Ta2W2Se6TeS (Cm)

Ta2W2Se6TeS was modelled from TaWSe3Te (Pm; itself a constructed crystal) by replacing 50% of the Te by S in an ordered pattern.

Our DFT code relaxed the cell in r2SCAN+D3(BJ), with our DFT code's soft PAW datasets, plane waves to 500 eV, Gaussian smearing of 0.1 eV. A copy was also relaxed with the hybrid HSE06+D3(BJ) (our DFT code) and rVV10 (our DFT code).

Computing times, on virtual CPUs of a shared AMD EPYC server
Method | k-points | One run
r2SCAN+D3(BJ) (our DFT code) | 6×6×6 | 2.6 min on 2 CPUs
rVV10 (our DFT code) | 6×6×6 | 3.2 min on 1 CPU
r2SCAN+rVV10 (VASP) | 6×6×6 | not given
HSE06+D3(BJ) (our DFT code) | 6×6×6 | 1.9 min on 12 CPUs
One run is the wall time to compute the 12-atom cell from scratch, at fixed geometry with those k-points, plus any analysis of its bands, orbitals and charges, which differs between methods.

The formation energy's elemental references include the S8 molecule. HSE06+D3(BJ) (our DFT code): In tests on layered crystals, this functional made a layer's own lattice about 1% too small, and put the layers about 3% too close. HSE06+D3(BJ) tends to make a metal's bands too wide and its moments too large, so a GGA is often nearer to measurement. The density of states is a broadened average over interpolated bands, and can be 20% or more from the value at the Fermi level itself.

data_Ta2W2Se6TeS
_symmetry_space_group_name_H-M 'Cm'
_symmetry_Int_Tables_number 8
_cell_length_a 11.768
_cell_length_b 6.776
_cell_length_c 7.563
_cell_angle_alpha 90
_cell_angle_beta 120.58
_cell_angle_gamma 90
loop_
_atom_site_label
_atom_site_fract_x
_atom_site_fract_y
_atom_site_fract_z
Se1 0.9032 0 0.2329
Se2 0.4129 0 0.2563
Se3 0.1629 0.2518 0.2486
Se4 0.4955 0.2491 0.7378
S1 0.2497 0 0.76
Te1 0.7334 0 0.7127
Ta1 0.9998 0 0.994
Ta2 0.4906 0 0.9933
W1 0.2436 0.2338 0.9929

Property | Method and value
Formation energy (eV/atom) | r2SCAN+D3(BJ) gives −0.738, HSE06+D3(BJ) gives −0.750, rVV10 gives −0.576
Volume per atom (Å³) | r2SCAN+D3(BJ) gives 21.63, HSE06+D3(BJ) gives 19.89, rVV10 gives 22.49
Density of states within 0.4 eV of E_F (states/eV per atom) | r2SCAN+D3(BJ) gives 0.43, HSE06+D3(BJ) gives 0.28, rVV10 gives 0.50

It has no band gap in r2SCAN+D3(BJ), and the states at the Fermi level are mainly Ta d and W d. It has none in HSE06+D3(BJ) either.

At 0 K, r2SCAN+D3(BJ) finds it unstable, with imaginary vibration at the zone centre (down to 48i cm⁻¹).